Relaxed crystal structures

Cr8Tc (I4/mmm), relaxed in r2SCAN:
{"group": "I4/mmm", "cell": {"a": 8.879, "c": 2.95}, "sites": [["Cr", "8h", 0.3318, 0.3318, 0], ["Cr", "8i", 0.3331, 0, 0], ["Tc", "2a", 0, 0, 0]]}

VCr (Pm-3m), relaxed in revTPSS:
{"group": "Pm-3m", "cell": {"a": 2.887}, "sites": [["Cr", "1a", 0, 0, 0], ["V", "1b", 0.5, 0.5, 0.5]]}

Ta4FeGe (P4/nbm), relaxed in r2SCAN:
{"group": "P4/nbm", "origin": 2, "cell": {"a": 6.231, "c": 5.032}, "sites": [["Ta", "8m", 0.0908, 0.9092, 0.2396], ["Fe", "2a", 0.25, 0.25, 0], ["Ge", "2b", 0.25, 0.25, 0.5]]}

Ta4FeGe (P4/nbm), no spin, relaxed in r2SCAN:
{"group": "P4/nbm", "origin": 2, "cell": {"a": 6.183, "c": 5.066}, "sites": [["Ta", "8m", 0.0895, 0.9105, 0.2387], ["Fe", "2a", 0.25, 0.25, 0], ["Ge", "2b", 0.25, 0.25, 0.5]]}

Cr8Tc (R-3), relaxed in r2SCAN:
{"group": "R-3", "cell": {"a": 7.233, "c": 7.677}, "sites": [["Tc", "3a", 0, 0, 0], ["Cr", "6c", 0, 0, 0.3344], ["Cr", "18f", 0.334, -0.0007, 0.1108]]}
